Relaxed structures: R-3m KYS2(10-14) on P63/mmc MoSe2(0001)

3 cells of KYS2(10-14) on 11 of MoSe2(0001), with [20-2-1] along [5-4-10]; the film is strained by +3.0% and −2.9% in the plane and +0.1% along its normal. The learned potential PET-MAD placed the film on the substrate, for up to three pairs of terminations. DFT then relaxed up to 6 Å on each side of the interface, with the rest of the substrate held and the rest of the film rigid, and the same atoms of each slab alone.

The interface (21 K, 44 Mo, 42 S, 88 Se and 21 Y atoms), relaxed in r2SCAN+rVV10:
216
Lattice="-1.655 8.5995 0 -11.5849 -2.8665 0 0 0 57.6" pbc="T T F"
Se -9.925 -1.911 6.72
Se -11.58 0.955 6.72
Se -8.27 0.955 6.72
Se -4.96 0.955 6.72
Se -1.65 0.955 6.72
Se -9.925 3.822 6.72
Se -6.615 3.822 6.72
Se -3.305 3.822 6.72
Se -8.27 6.688 6.72
Se -4.96 6.688 6.72
Se -1.65 6.688 6.72
Mo -11.582 -0.956 8.375
Mo -8.272 -0.956 8.375
Mo -4.962 -0.956 8.375
Mo -9.927 1.91 8.375
Mo -6.617 1.91 8.375
Mo -3.307 1.91 8.375
Mo -11.582 4.777 8.375
Mo -8.272 4.777 8.375
Mo -4.962 4.777 8.375
Mo -1.652 4.777 8.375
Mo -3.307 7.643 8.375
Se -9.928 -1.912 10.024
Se -11.582 0.954 10.024
Se -8.273 0.954 10.024
Se -4.963 0.954 10.024
Se -1.653 0.954 10.024
Se -9.928 3.821 10.024
Se -6.617 3.821 10.024
Se -3.308 3.821 10.024
Se -8.273 6.687 10.024
Se -4.963 6.687 10.024
Se -1.653 6.687 10.024
Se -11.585 -0.955 13.308
Se -8.275 -0.956 13.308
Se -4.965 -0.955 13.308
Se -9.93 1.911 13.308
Se -6.62 1.911 13.308
Se -3.31 1.911 13.308
Se -11.585 4.777 13.308
Se -8.275 4.778 13.308
Se -4.965 4.777 13.308
Se -1.655 4.777 13.308
Se -3.31 7.644 13.308
Mo -9.93 -1.911 14.968
Mo -11.585 0.956 14.968
Mo -8.275 0.956 14.968
Mo -4.965 0.956 14.968
Mo -1.655 0.956 14.968
Mo -9.93 3.822 14.968
Mo -6.62 3.822 14.968
Mo -3.31 3.822 14.968
Mo -8.275 6.689 14.968
Mo -4.965 6.689 14.968
Mo -1.655 6.689 14.968
Se -11.585 -0.955 16.627
Se -8.275 -0.956 16.627
Se -4.965 -0.955 16.627
Se -9.93 1.911 16.627
Se -6.62 1.911 16.627
Se -3.31 1.911 16.627
Se -11.585 4.777 16.627
Se -8.275 4.778 16.627
Se -4.965 4.777 16.627
Se -1.655 4.777 16.627
Se -3.31 7.644 16.627
Se -9.93 -1.911 19.871
Se -11.585 0.956 19.871
Se -8.275 0.956 19.871
Se -4.965 0.956 19.871
Se -1.655 0.956 19.871
Se -9.93 3.822 19.871
Se -6.62 3.822 19.871
Se -3.31 3.822 19.871
Se -8.275 6.689 19.871
Se -4.965 6.689 19.871
Se -1.655 6.689 19.871
Mo -11.585 -0.955 21.531
Mo -8.275 -0.956 21.531
Mo -4.965 -0.955 21.531
Mo -9.93 1.911 21.531
Mo -6.62 1.911 21.531
Mo -3.31 1.911 21.531
Mo -11.585 4.777 21.531
Mo -8.275 4.778 21.531
Mo -4.965 4.777 21.531
Mo -1.655 4.777 21.531
Mo -3.31 7.644 21.531
Se -9.93 -1.911 23.19
Se -11.585 0.956 23.19
Se -8.275 0.956 23.19
Se -4.965 0.956 23.19
Se -1.655 0.956 23.19
Se -9.93 3.822 23.19
Se -6.62 3.822 23.19
Se -3.31 3.822 23.19
Se -8.275 6.689 23.19
Se -4.965 6.689 23.19
Se -1.655 6.689 23.19
Se -11.587 -0.95 26.448
Se -8.284 -0.956 26.434
Se -4.968 -0.954 26.416
Se -9.942 1.909 26.45
Se -6.635 1.904 26.424
Se -3.312 1.911 26.429
Se -11.6 4.777 26.446
Se -8.293 4.77 26.422
Se -4.966 4.776 26.422
Se -3.31 7.652 26.437
Se -1.652 4.78 26.451
Mo -9.931 -1.913 28.099
Mo -11.588 0.952 28.114
Mo -8.279 0.952 28.097
Mo -4.975 0.956 28.079
Mo -1.665 0.962 28.097
Mo -9.942 3.826 28.097
Mo -6.631 3.82 28.07
Mo -3.319 3.817 28.086
Mo -8.273 6.683 28.071
Mo -4.974 6.692 28.075
Mo -1.671 6.695 28.106
Se -8.254 -0.967 29.744
Se -4.968 -0.953 29.731
Se -6.621 1.917 29.734
Se -3.331 1.907 29.746
Se -8.274 4.777 29.737
Se -4.981 4.779 29.725
Se -11.586 -0.968 29.761
Se -9.925 1.919 29.76
Se -11.601 4.779 29.762
Se -1.675 4.777 29.756
Se -3.341 7.655 29.752
S -9.377 -0.063 32.949
S -5.49 0.882 32.931
S -1.641 1.827 32.936
K -11.688 1.983 32.894
K -7.837 2.937 32.883
K -3.954 3.887 32.894
Y -3.158 -0.383 33.249
S -10.18 4.942 33.241
S -6.332 5.885 33.228
Y -10.887 -2.283 33.257
Y -7.032 -1.315 33.253
S -2.451 6.834 33.251
S -10.874 -2.397 35.904
S -7.011 -1.438 35.901
S -3.152 -0.49 35.898
K -9.344 0.575 36.007
K -5.483 1.526 35.997
K -1.622 2.482 35.999
Y -10.174 4.808 35.991
Y -6.314 5.76 35.986
Y -2.45 6.716 35.993
S -11.691 2.508 36.158
S -7.832 3.463 36.155
S -3.971 4.417 36.156
S -10.178 4.824 38.759
S -6.317 5.78 38.759
S -2.455 6.735 38.759
K -10.878 -1.806 38.937
K -7.016 -0.851 38.937
K -3.155 0.105 38.937
Y -11.706 2.493 38.938
Y -7.844 3.449 38.938
Y -3.982 4.404 38.938
S -9.371 1.118 39.116
S -5.509 2.074 39.116
S -1.647 3.029 39.116
S -11.749 2.475 41.701
S -7.888 3.431 41.701
S -4.026 4.386 41.701
Y -9.415 1.1 41.88
Y -5.553 2.055 41.88
Y -1.691 3.011 41.88
K -10.242 5.4 41.879
K -6.38 6.355 41.879
K -2.519 7.311 41.879
S -10.941 -1.231 42.058
S -7.08 -0.276 42.058
S -3.218 0.68 42.058
S -9.458 1.081 44.643
S -5.597 2.037 44.643
S -1.735 2.992 44.643
Y -10.985 -1.25 44.822
Y -7.124 -0.294 44.822
Y -3.262 0.661 44.822
K -11.813 3.05 44.822
K -7.951 4.006 44.822
K -4.089 4.961 44.822
S -10.305 5.975 45
S -6.444 6.93 45
S -2.582 7.886 45
S -10.994 -1.268 47.601
S -7.133 -0.312 47.601
S -3.271 0.643 47.601
K -9.47 1.627 47.775
K -5.609 2.582 47.775
K -1.747 3.538 47.775
S -11.813 3.628 47.842
S -7.951 4.583 47.842
S -4.089 5.539 47.842
Y -10.309 5.988 47.775
Y -6.447 6.944 47.775
Y -2.585 7.899 47.775
Y -11.803 3.498 50.486
Y -7.941 4.454 50.486
Y -4.079 5.409 50.486
S -10.291 5.859 50.522
S -6.43 6.815 50.522
S -2.568 7.77 50.522
K -10.987 -0.713 50.848
K -7.125 0.242 50.848
K -3.264 1.198 50.848
S -9.472 2.268 50.863
S -5.61 3.223 50.863
S -1.748 4.179 50.863

The strained slab of R-3m KYS2(10-14) alone (21 K, 42 S and 21 Y atoms), relaxed in r2SCAN+rVV10:
84
Lattice="-1.655 8.5995 0 -11.5849 -2.8665 0 0 0 32" pbc="T T F"
S -9.362 -0.062 7.022
S -5.5 0.893 7.02
S -1.639 1.85 7.023
K -11.706 1.973 7.013
K -7.844 2.928 7.024
K -3.983 3.89 7.011
Y -10.894 -2.251 7.407
Y -7.032 -1.295 7.406
Y -3.17 -0.339 7.406
S -10.196 4.952 7.357
S -6.334 5.908 7.357
S -2.473 6.863 7.356
S -10.883 -2.381 10.043
S -7.021 -1.425 10.043
S -3.16 -0.47 10.043
K -9.357 0.586 10.12
K -5.493 1.543 10.116
K -1.635 2.497 10.12
Y -10.184 4.817 10.114
Y -6.322 5.774 10.115
Y -2.46 6.728 10.115
S -11.703 2.521 10.279
S -7.841 3.476 10.279
S -3.98 4.432 10.279
S -10.189 4.836 12.886
S -6.327 5.792 12.886
S -2.465 6.747 12.886
K -10.888 -1.794 13.064
K -7.027 -0.839 13.064
K -3.165 0.117 13.064
Y -11.716 2.505 13.065
Y -7.854 3.461 13.065
Y -3.993 4.416 13.065
S -9.381 1.13 13.243
S -5.519 2.086 13.243
S -1.657 3.041 13.243
S -11.759 2.487 15.828
S -7.898 3.443 15.828
S -4.036 4.398 15.828
Y -9.425 1.112 16.007
Y -5.563 2.067 16.007
Y -1.702 3.023 16.007
K -10.252 5.412 16.006
K -6.391 6.367 16.006
K -2.529 7.323 16.006
S -10.951 -1.219 16.185
S -7.09 -0.264 16.185
S -3.228 0.692 16.185
S -9.468 1.093 18.77
S -5.607 2.049 18.77
S -1.745 3.004 18.77
Y -10.996 -1.237 18.949
Y -7.134 -0.282 18.949
Y -3.272 0.674 18.949
K -11.823 3.062 18.948
K -7.961 4.018 18.948
K -4.1 4.973 18.948
S -10.316 5.987 19.127
S -6.454 6.942 19.127
S -2.592 7.898 19.127
S -11.004 -1.256 21.728
S -7.143 -0.3 21.728
S -3.281 0.655 21.728
K -9.48 1.639 21.902
K -5.619 2.594 21.902
K -1.757 3.55 21.902
Y -10.319 6 21.902
Y -6.457 6.956 21.902
Y -2.596 7.912 21.902
S -11.823 3.64 21.969
S -7.961 4.595 21.969
S -4.099 5.551 21.969
Y -11.813 3.51 24.613
Y -7.951 4.466 24.613
Y -4.09 5.421 24.613
S -10.302 5.871 24.649
S -6.44 6.827 24.649
S -2.578 7.782 24.649
K -10.997 -0.701 24.975
K -7.136 0.254 24.975
K -3.274 1.21 24.975
S -9.482 2.28 24.99
S -5.62 3.235 24.99
S -1.758 4.191 24.99
